Relaxed structures from a DFT study of a stack of Al2O3 on GaN(0001)

They can include metastable forms and reference structures, such as a clean host or a free molecule. Learned potentials proposed many of the starting structures, and made any amorphous part.

A periodic cell (Al52Ga75H4N75O79), relaxed in r2SCAN:
285
Lattice="11.4785 0 0 -0.4415 11.47 0 -0.3313 -0.3754 23.6772" pbc="T T T"
N 7.862 5.5 0.038
N 0.794 10.09 0.035
N 8.741 2.459 0.109
N 2.525 4.008 0.081
N 10.954 4.788 0.124
N 6.54 0.175 0.231
N 0.337 1.69 0.19
N 4.748 6.266 0.169
N 6.963 8.556 0.15
N 3.905 9.367 0.189
N 1.684 7.064 0.251
N 10.045 7.834 0.291
N 9.155 10.891 0.284
Ga 5.16 1.486 0.673
Ga 2.159 2.196 0.702
Ga 7.355 3.74 0.674
Ga 2.545 10.629 0.744
Ga 10.475 3.011 0.769
Ga 4.312 4.47 0.752
Ga 1.224 5.245 0.802
Ga 9.576 6.005 0.803
Ga 6.556 6.752 0.772
Ga 3.482 7.575 0.819
Ga 0.343 8.359 0.833
Ga 5.67 9.83 0.826
Ga 10.967 11.339 0.797
Ga 8.3 0.734 0.851
Ga 8.684 9.085 0.885
N 5.186 1.444 2.663
N 2.112 2.204 2.672
N 10.503 2.974 2.72
N 7.396 3.731 2.674
N 4.307 4.492 2.714
N 1.228 5.266 2.744
N 6.531 6.789 2.732
N 2.541 10.625 2.708
N 10.954 11.377 2.739
N 8.288 0.694 2.777
N 9.613 6.017 2.753
N 3.437 7.565 2.755
N 0.355 8.332 2.767
N 8.724 9.093 2.808
N 5.649 9.857 2.762
Ga 3.433 0.938 3.342
Ga 5.641 3.217 3.333
Ga 6.508 0.188 3.368
Ga 0.354 1.699 3.359
Ga 8.727 2.487 3.37
Ga 2.549 3.978 3.361
Ga 10.942 4.751 3.387
Ga 7.84 5.5 3.361
Ga 4.763 6.275 3.358
Ga 1.673 7.046 3.394
Ga 10.059 7.805 3.39
Ga 6.957 8.57 3.406
Ga 3.87 9.359 3.371
Ga 0.796 10.114 3.402
Ga 9.18 10.886 3.398
N 6.518 0.182 5.317
N 3.424 0.936 5.302
N 0.348 1.693 5.317
N 8.741 2.47 5.327
N 5.644 3.224 5.294
N 2.54 3.983 5.319
N 10.943 4.748 5.341
N 7.849 5.516 5.313
N 4.759 6.29 5.311
N 1.664 7.042 5.342
N 10.063 7.807 5.34
N 6.967 8.588 5.348
N 3.867 9.356 5.323
N 0.784 10.105 5.346
N 9.185 10.881 5.346
Ga 5.186 1.447 5.949
Ga 4.315 4.499 5.926
Ga 11.391 -0.084 5.993
Ga 8.289 0.681 5.963
Ga 2.104 2.2 5.974
Ga 10.509 2.962 5.98
Ga 7.407 3.737 5.953
Ga 1.225 5.26 5.988
Ga 9.611 6.023 5.966
Ga 6.531 6.794 5.951
Ga 3.432 7.567 5.952
Ga 0.345 8.32 5.988
Ga 8.746 9.091 5.975
Ga 5.634 9.87 5.959
Ga 2.545 10.629 5.974
N -0.074 -0.096 7.949
N 8.293 0.668 7.915
N 5.175 1.45 7.895
N 2.096 2.199 7.935
N 10.519 2.95 7.941
N 7.414 3.738 7.903
N 4.314 4.51 7.87
N 9.608 6.02 7.917
N 6.541 6.813 7.895
N 3.426 7.573 7.9
N 0.347 8.312 7.941
N 8.766 9.09 7.924
N 5.632 9.881 7.906
N 2.533 10.628 7.923
N 1.217 5.259 7.96
Ga 8.737 2.45 8.543
Ga 5.634 3.233 8.505
Ga 2.572 3.977 8.542
Ga 4.768 6.3 8.488
Ga 6.978 8.616 8.515
Ga 3.863 9.363 8.54
Ga 6.511 0.203 8.556
Ga 3.423 0.931 8.584
Ga 0.349 1.668 8.629
Ga 10.905 4.747 8.579
Ga 7.843 5.527 8.558
Ga 1.677 7.055 8.575
Ga 10.066 7.787 8.585
Ga 0.791 10.083 8.613
Ga 9.194 10.879 8.578
N 5.631 3.254 10.432
N 4.781 6.321 10.411
N 6.989 8.666 10.447
N 6.487 0.251 10.503
N 3.399 0.926 10.539
N 8.74 2.452 10.481
N 2.601 3.975 10.504
N 7.814 5.533 10.52
N 10.07 7.753 10.54
N 3.853 9.376 10.48
N 9.217 10.887 10.525
N 0.346 1.636 10.626
N 10.876 4.744 10.555
N 1.698 7.03 10.56
N 0.802 10.02 10.577
Ga 7.392 3.719 11.05
Ga 1.225 5.216 11.003
Ga 10.475 2.928 11.142
Ga 4.377 4.558 11.068
Ga 6.511 6.87 11.069
Ga 3.489 7.588 11.086
Ga 8.774 9.11 11.091
Ga 5.633 9.923 11.06
Ga 8.28 0.669 11.178
Ga 5.146 1.522 11.17
Ga 2.123 2.213 11.203
Ga 2.538 10.613 11.207
Ga 9.535 6.02 11.274
Ga 0.34 8.238 11.252
Ga -0.511 11.271 11.297
H 8.312 0.613 12.711
O 1.103 5.032 12.835
O 6.583 7.387 12.834
O 4.789 1.94 12.946
O 7.317 3.372 12.875
O 4.771 4.782 12.913
O 3.88 7.51 12.888
O 9.075 8.966 12.921
O 5.337 9.999 12.876
O 1.836 2.457 13.042
O 10.396 3.006 13.08
O 9.034 6.134 13.133
O -0.248 10.712 13.093
O 2.558 10.84 13.091
O 0.226 7.858 13.162
Al 5.604 3.314 13.743
Al 8.141 7.676 13.661
Al 0.511 3.593 13.789
Al 5.295 8.385 13.805
Al 8.729 2.906 13.884
Al 4.027 6.069 13.917
Al 0.839 6.383 13.936
Al 4.169 10.899 13.936
Al 10.57 9.205 14.068
Al 1.133 11.145 14.304
Al 2.846 2.406 14.522
O 8.652 1.335 14.751
O -0.289 5.238 14.826
O 2.426 6.202 14.761
Al 9.341 5.739 14.912
O 6.966 8.624 14.852
O 5.534 0.474 15.011
O 4.118 3.605 14.993
O 4.251 9.424 14.971
O 5.082 6.86 15.061
O 9.65 7.628 15.101
O 0.417 0.79 15.17
O 3.043 0.752 15.22
O 6.648 2.982 15.226
O 8.977 4.02 15.184
O 0.713 9.632 15.232
O 9.442 10.249 15.216
Al 10.144 0.505 15.366
O 1.36 3.152 15.358
Al 7.023 1.179 15.59
O 7.529 5.945 15.651
Al 7.959 9.644 15.942
Al 6.5 7.321 16.125
Al 7.461 4.225 16.288
Al 4.497 0.846 16.499
Al 2.42 6.498 16.509
Al 0.625 1.978 16.632
Al -0.159 5.069 16.631
O 7.253 11.098 16.559
Al 4.343 3.97 16.723
Al 4.07 9.164 16.661
O 10.325 1.443 16.841
O 2.586 8.223 16.846
O 0.745 6.502 16.903
Al 0.977 9.108 16.89
O 9.729 5.83 16.961
Al 9.621 7.615 17.019
O 7.97 8.275 17.082
O 6.146 1.446 17.207
O 3.813 2.375 17.279
O 5.328 8.06 17.349
O 5.921 4.53 17.367
O 3.228 5.22 17.414
O 10.768 8.908 17.435
O -0.012 3.558 17.507
O 3.975 10.759 17.46
O 8.502 3.824 17.773
Al 9.559 2.463 18.026
Al 7.144 0.373 18.079
O 1.507 1.396 18.115
O 1.555 9.862 18.476
Al 9.058 5.365 18.696
O 8.491 1.193 18.76
Al 3.298 2.326 18.968
O 9.696 7.229 19.004
Al 5.07 7.682 19.063
Al 10.265 9.307 19.118
Al 1.528 -0.016 19.207
Al 5.89 4.643 19.196
O 2.131 3.682 19.347
O 5.903 10.801 19.253
O -0.634 11.024 19.311
Al 0.307 3.475 19.385
O 10.705 4.965 19.449
Al 2.925 5.325 19.374
O 4.646 6.016 19.421
O 3.744 8.818 19.425
O 8.676 10.126 19.355
Al 4.088 10.659 19.36
O 10.562 2.202 19.504
O 1.673 6.647 19.461
O 3.392 0.61 19.601
Al 9.858 0.506 19.68
O 4.805 3.276 19.67
O 7.532 5.212 19.705
Al 1.941 8.451 19.651
Al -0.197 6.671 19.817
O 6.496 8.098 19.938
Al 7.108 9.692 19.867
O 0.112 8.508 20.08
O 1.577 -0.275 21.139
O 6.729 2.089 21.343
O 0.534 3.627 21.311
O 3.042 5.139 21.303
O 3.975 10.626 21.326
O 9.32 0.632 21.413
O 5.803 4.775 21.533
O 2.038 8.655 21.472
O 3.402 2.29 21.553
Al 5.237 2.943 21.554
O 8.961 3.86 21.58
Al 7.6 5.134 21.65
O 10.783 6.321 21.559
O 7.237 9.762 21.637
Al 3.163 0.462 21.678
O 8.02 6.923 21.726
O 4.827 7.645 21.745
O 10.022 9.265 21.74
Al 0.473 9.595 21.765
Al 8.345 2.136 21.898
Al 2.232 3.646 21.87
Al 10.606 4.522 21.918
Al 6.629 8.072 21.889
Al 4.475 5.899 21.985
Al 3.663 9.007 22.012
Al 9.627 7.528 22.143
Al 8.761 10.48 22.143
H -0.016 1.293 22.846
H 6.244 -0.23 22.887
H 1.35 6.715 22.908
N 5.26 2.868 23.649
N 3.092 0.513 23.652

A periodic cell (Al52Ga75H4N75O79), relaxed in HSE06:
285
Lattice="11.4785 0 0 -0.4415 11.47 0 -0.3313 -0.3754 23.6772" pbc="T T T"
N 7.861 5.5 0.044
N 0.793 10.09 0.039
N 8.741 2.459 0.117
N 2.525 4.007 0.079
N 10.955 4.787 0.126
N 6.539 0.175 0.237
N 0.336 1.69 0.197
N 4.747 6.269 0.172
N 6.962 8.557 0.153
N 3.904 9.367 0.188
N 1.683 7.065 0.257
N 10.045 7.834 0.292
N 9.155 10.891 0.282
Ga 5.159 1.486 0.675
Ga 2.158 2.197 0.704
Ga 7.354 3.741 0.675
Ga 2.545 10.63 0.743
Ga 10.476 3.011 0.773
Ga 4.31 4.472 0.752
Ga 1.225 5.245 0.803
Ga 9.577 6.006 0.803
Ga 6.555 6.753 0.772
Ga 3.48 7.576 0.821
Ga 0.341 8.359 0.835
Ga 5.667 9.83 0.828
Ga 10.966 11.339 0.799
Ga 8.3 0.733 0.853
Ga 8.684 9.086 0.884
N 5.185 1.446 2.666
N 2.113 2.205 2.674
N 10.503 2.976 2.724
N 7.396 3.732 2.676
N 4.306 4.494 2.714
N 1.228 5.266 2.745
N 6.53 6.79 2.732
N 2.541 10.626 2.708
N 10.954 11.377 2.741
N 8.289 0.695 2.779
N 9.613 6.018 2.753
N 3.437 7.566 2.757
N 0.354 8.334 2.769
N 8.723 9.094 2.807
N 5.648 9.858 2.764
Ga 3.432 0.939 3.343
Ga 5.64 3.219 3.333
Ga 6.508 0.188 3.368
Ga 0.354 1.7 3.36
Ga 8.727 2.488 3.371
Ga 2.549 3.979 3.362
Ga 10.942 4.753 3.388
Ga 7.841 5.502 3.36
Ga 4.763 6.276 3.358
Ga 1.673 7.047 3.394
Ga 10.058 7.806 3.39
Ga 6.957 8.571 3.405
Ga 3.869 9.36 3.373
Ga 0.796 10.115 3.402
Ga 9.18 10.886 3.399
N 6.518 0.183 5.317
N 3.424 0.937 5.303
N 0.348 1.694 5.318
N 8.74 2.471 5.327
N 5.643 3.226 5.294
N 2.54 3.984 5.32
N 10.943 4.75 5.341
N 7.849 5.518 5.312
N 4.759 6.291 5.312
N 1.664 7.043 5.342
N 10.063 7.809 5.34
N 6.967 8.589 5.347
N 3.866 9.358 5.324
N 0.785 10.107 5.346
N 9.185 10.882 5.346
Ga 5.186 1.449 5.948
Ga 4.315 4.501 5.926
Ga 6.531 6.796 5.95
Ga 11.392 -0.083 5.993
Ga 8.289 0.682 5.961
Ga 2.104 2.202 5.974
Ga 10.509 2.964 5.978
Ga 7.407 3.739 5.951
Ga 1.225 5.261 5.988
Ga 9.611 6.025 5.965
Ga 3.433 7.568 5.952
Ga 0.345 8.322 5.987
Ga 8.746 9.092 5.974
Ga 5.635 9.871 5.958
Ga 2.545 10.63 5.974
N -0.073 -0.094 7.949
N 8.294 0.671 7.914
N 5.175 1.452 7.895
N 2.097 2.201 7.935
N 10.52 2.953 7.939
N 7.414 3.741 7.9
N 4.313 4.512 7.87
N 9.608 6.022 7.916
N 6.541 6.814 7.894
N 3.427 7.574 7.901
N 0.348 8.313 7.941
N 8.766 9.091 7.923
N 5.632 9.882 7.905
N 2.534 10.63 7.923
N 1.218 5.261 7.959
Ga 8.738 2.455 8.537
Ga 5.635 3.236 8.502
Ga 2.571 3.979 8.542
Ga 4.769 6.3 8.488
Ga 6.978 8.617 8.513
Ga 3.864 9.365 8.538
Ga 6.512 0.204 8.552
Ga 3.423 0.933 8.582
Ga 0.35 1.671 8.628
Ga 10.905 4.749 8.577
Ga 7.843 5.529 8.555
Ga 1.678 7.056 8.574
Ga 10.066 7.789 8.583
Ga 0.791 10.084 8.612
Ga 9.195 10.881 8.576
N 5.631 3.258 10.428
N 4.784 6.321 10.411
N 6.99 8.67 10.445
N 6.488 0.251 10.499
N 3.398 0.929 10.538
N 8.741 2.46 10.473
N 2.6 3.979 10.504
N 7.815 5.536 10.518
N 10.071 7.755 10.537
N 3.853 9.378 10.479
N 9.22 10.888 10.523
N 0.346 1.639 10.626
N 10.876 4.747 10.552
N 1.699 7.031 10.559
N 0.804 10.02 10.577
Ga 7.391 3.721 11.048
Ga 1.223 5.219 11.004
Ga 10.474 2.932 11.141
Ga 4.377 4.559 11.07
Ga 6.514 6.874 11.066
Ga 3.492 7.589 11.082
Ga 8.775 9.112 11.088
Ga 5.633 9.925 11.058
Ga 8.282 0.676 11.164
Ga 5.149 1.524 11.162
Ga 2.123 2.218 11.204
Ga 2.54 10.617 11.207
Ga 9.535 6.023 11.27
Ga 0.34 8.238 11.251
Ga -0.508 11.272 11.294
H 8.323 0.642 12.704
O 1.093 5.034 12.835
O 6.592 7.394 12.83
O 4.802 1.937 12.935
O 7.314 3.375 12.871
O 4.76 4.776 12.92
O 3.89 7.511 12.882
O 9.082 8.966 12.918
O 5.334 9.997 12.874
O 1.838 2.465 13.044
O 10.392 3.009 13.078
O 9.036 6.14 13.132
O -0.241 10.712 13.092
O 2.56 10.841 13.095
O 0.229 7.856 13.162
Al 5.599 3.305 13.742
Al 8.149 7.679 13.66
Al 0.506 3.594 13.787
Al 5.302 8.385 13.802
Al 8.72 2.906 13.883
Al 4.033 6.077 13.913
Al 0.836 6.381 13.939
Al 4.17 10.892 13.937
Al 10.575 9.209 14.065
Al 1.132 11.14 14.309
Al 2.833 2.403 14.532
O 8.653 1.335 14.748
O -0.291 5.238 14.827
O 2.431 6.202 14.755
O 6.973 8.624 14.848
Al 9.336 5.742 14.912
O 5.528 0.472 15.009
O 4.119 3.583 15.003
O 4.258 9.422 14.972
O 5.088 6.867 15.054
O 9.642 7.627 15.103
O 0.417 0.786 15.175
O 3.038 0.752 15.225
O 6.654 2.979 15.222
O 8.97 4.025 15.178
O 0.709 9.628 15.235
O 9.447 10.251 15.211
Al 10.144 0.507 15.366
O 1.348 3.148 15.357
Al 7.021 1.174 15.584
O 7.527 5.946 15.664
Al 7.969 9.641 15.933
Al 6.504 7.328 16.12
Al 7.462 4.224 16.288
Al 4.497 0.842 16.498
Al 2.424 6.491 16.504
O 7.258 11.094 16.546
Al 0.623 1.976 16.636
Al -0.16 5.068 16.629
Al 4.345 3.956 16.73
Al 4.071 9.159 16.66
O 10.327 1.451 16.835
O 2.587 8.218 16.84
O 0.749 6.5 16.89
Al 0.973 9.092 16.888
O 9.73 5.827 16.96
Al 9.615 7.61 17.021
O 7.969 8.28 17.079
O 6.149 1.433 17.198
O 3.817 2.365 17.294
O 5.327 8.055 17.349
O 5.921 4.515 17.372
O 3.23 5.215 17.412
O 10.765 8.899 17.438
O -0.008 3.56 17.509
O 3.975 10.753 17.459
O 8.506 3.822 17.771
Al 9.559 2.459 18.025
Al 7.148 0.36 18.066
O 1.499 1.397 18.124
O 1.547 9.853 18.473
O 8.495 1.181 18.748
Al 9.061 5.358 18.698
Al 3.302 2.325 18.982
O 9.694 7.217 19
Al 5.067 7.683 19.065
Al 10.271 9.309 19.118
Al 1.528 -0.02 19.206
Al 5.89 4.641 19.199
O 5.905 10.796 19.246
O -0.636 11.024 19.314
Al 0.307 3.47 19.383
O 2.133 3.68 19.355
Al 2.927 5.324 19.375
O 4.646 6.016 19.418
O 3.74 8.816 19.424
O 8.681 10.121 19.368
Al 4.086 10.654 19.356
O 10.556 2.202 19.502
O 10.705 4.961 19.451
O 1.669 6.646 19.46
O 3.389 0.604 19.599
Al 9.856 0.505 19.682
O 4.806 3.279 19.679
O 7.534 5.203 19.708
Al 1.935 8.449 19.652
Al -0.202 6.667 19.816
O 6.487 8.104 19.944
Al 7.109 9.692 19.872
O 0.107 8.502 20.082
O 1.578 -0.281 21.137
O 0.535 3.628 21.311
O 3.046 5.137 21.303
O 3.972 10.623 21.322
O 9.313 0.633 21.413
O 6.731 2.103 21.354
O 3.401 2.286 21.549
O 5.803 4.78 21.537
O 2.034 8.654 21.47
Al 5.238 2.95 21.562
O 8.961 3.86 21.59
O 10.775 6.318 21.557
O 7.239 9.759 21.64
Al 3.16 0.457 21.677
Al 7.6 5.132 21.654
O 8.016 6.923 21.729
O 4.824 7.645 21.748
O 10.026 9.263 21.746
Al 0.473 9.595 21.768
Al 8.344 2.139 21.908
Al 2.234 3.646 21.865
Al 10.606 4.521 21.919
Al 6.627 8.071 21.893
Al 4.476 5.899 21.987
Al 3.658 9.007 22.009
Al 9.624 7.527 22.144
Al 8.763 10.478 22.14
H 6.244 -0.232 22.896
H -0.017 1.295 22.856
H 1.348 6.717 22.916
N 3.092 0.514 23.653
N 5.258 2.869 23.656
